Relaxed structures from a DFT study of the reaction GeCl2(g) + Cl* → GeCl3* (insertion in a surface bond) at a surface Ge atom next to Ge on Cl-covered Si(001)-2×1

They can include metastable forms and reference structures, such as a clean host or a free molecule. Learned potentials proposed many of the starting structures, and made any amorphous part.

A slab (Cl18Ge3H32Si110), relaxed in r2SCAN+rVV10 with the first 64 atoms held:
163
Lattice="15.3748 0 0 0 15.3748 0 0 0 27.5" pbc="T T F"
H 1.922 0.789 6
H 5.766 0.789 6
H 9.609 0.789 6
H 13.453 0.789 6
H 1.922 3.055 6
H 5.766 3.055 6
H 9.609 3.055 6
H 13.453 3.055 6
H 1.922 4.633 6
H 5.766 4.633 6
H 9.609 4.633 6
H 13.453 4.633 6
H 1.922 6.899 6
H 5.766 6.899 6
H 9.609 6.899 6
H 13.453 6.899 6
H 1.922 8.476 6
H 5.766 8.476 6
H 9.609 8.476 6
H 13.453 8.476 6
H 1.922 10.742 6
H 5.766 10.742 6
H 9.609 10.742 6
H 13.453 10.742 6
H 1.922 12.32 6
H 5.766 12.32 6
H 9.609 12.32 6
H 13.453 12.32 6
H 1.922 14.586 6
H 5.766 14.586 6
H 9.609 14.586 6
H 13.453 14.586 6
Si 1.922 1.922 6.968
Si 5.766 1.922 6.968
Si 9.609 1.922 6.968
Si 13.453 1.922 6.968
Si 1.922 5.766 6.968
Si 5.766 5.766 6.968
Si 9.609 5.766 6.968
Si 13.453 5.766 6.968
Si 1.922 9.609 6.968
Si 5.766 9.609 6.968
Si 9.609 9.609 6.968
Si 13.453 9.609 6.968
Si 1.922 13.453 6.968
Si 5.766 13.453 6.968
Si 9.609 13.453 6.968
Si 13.453 13.453 6.968
Si 0 1.922 8.327
Si 3.844 1.922 8.327
Si 7.687 1.922 8.327
Si 11.531 1.922 8.327
Si 0 5.766 8.327
Si 3.844 5.766 8.327
Si 7.687 5.766 8.327
Si 11.531 5.766 8.327
Si 0 9.609 8.327
Si 3.844 9.609 8.327
Si 7.687 9.609 8.327
Si 11.531 9.609 8.327
Si 0 13.453 8.327
Si 3.844 13.453 8.327
Si 7.687 13.453 8.327
Si 11.531 13.453 8.327
Si 3.873 -0.001 9.684
Si 7.656 0 9.685
Si 11.563 0 9.684
Si 15.345 0 9.685
Si 3.871 3.843 9.682
Si 7.656 3.844 9.684
Si 11.563 3.843 9.683
Si 15.347 3.843 9.683
Si 3.874 7.687 9.685
Si 7.659 7.687 9.688
Si 11.56 7.687 9.687
Si 15.343 7.687 9.686
Si 3.871 11.532 9.682
Si 7.656 11.531 9.684
Si 11.563 11.532 9.683
Si 15.347 11.532 9.683
Si 1.922 0.001 10.966
Si 9.61 -0.001 10.963
Si 1.922 3.844 10.966
Si 9.61 3.841 10.964
Si 1.922 7.688 10.966
Si 9.61 7.688 10.975
Si 1.922 11.532 10.966
Si 9.61 11.535 10.962
Si 5.764 -0.001 11.119
Si 13.453 0 11.12
Si 5.761 3.838 11.114
Si 13.456 3.839 11.115
Si 5.766 7.688 11.12
Si 13.45 7.687 11.123
Si 5.761 11.537 11.114
Si 13.456 11.536 11.115
Si 1.923 1.922 12.288
Si 9.61 1.919 12.286
Si 1.922 5.766 12.288
Si 9.612 5.759 12.293
Si 1.922 9.61 12.289
Si 9.612 9.618 12.291
Si 1.922 13.454 12.289
Si 9.609 13.454 12.289
Si 5.76 1.92 12.516
Si 13.455 1.921 12.518
Si 5.751 5.758 12.509
Si 13.461 5.757 12.513
Si 5.753 9.617 12.509
Si 13.462 9.616 12.512
Si 5.763 13.454 12.518
Si 13.455 13.454 12.518
Si 0.094 1.922 13.77
Si 3.749 1.922 13.773
Si 7.778 1.91 13.762
Si 11.438 1.914 13.768
Si 7.764 5.713 13.752
Si 11.451 5.717 13.766
Si 0.096 5.763 13.77
Si 3.746 5.764 13.773
Si 0.096 9.61 13.771
Si 3.747 9.609 13.774
Si 7.766 9.661 13.751
Si 11.451 9.659 13.762
Si 0.094 13.452 13.771
Si 3.75 13.453 13.771
Si 7.778 13.458 13.768
Si 11.439 13.46 13.768
Si 0.712 -0.001 14.985
Si 3.132 -0.001 14.986
Si 8.399 -0.001 14.983
Si 10.817 -0.001 14.984
Si 0.711 3.842 14.986
Si 3.132 3.843 14.992
Si 8.393 3.817 14.987
Si 10.813 3.819 14.996
Si 0.711 7.686 14.984
Si 3.13 7.686 14.989
Ge 8.367 7.686 14.959
Ge 10.869 7.689 14.994
Si 0.712 11.531 14.987
Si 3.132 11.532 14.988
Si 8.4 11.552 14.997
Si 10.819 11.554 14.999
Cl 0.007 0 16.917
Cl 3.836 0.001 16.918
Cl 7.693 0.002 16.914
Cl 11.522 0.001 16.916
Cl 7.658 3.836 16.908
Cl 11.51 3.834 16.93
Cl 15.372 3.844 16.915
Cl 3.837 3.852 16.921
Cl 0.009 7.687 16.915
Cl 3.819 7.681 16.924
Cl 0.004 11.53 16.917
Cl 3.84 11.53 16.918
Cl 7.696 11.528 16.925
Cl 11.519 11.539 16.928
Cl 7.535 7.726 16.983
Cl 11.583 7.711 17.033
Ge 8.945 6.381 19.166
Cl 6.931 5.887 19.933
Cl 9.248 8.326 20.149
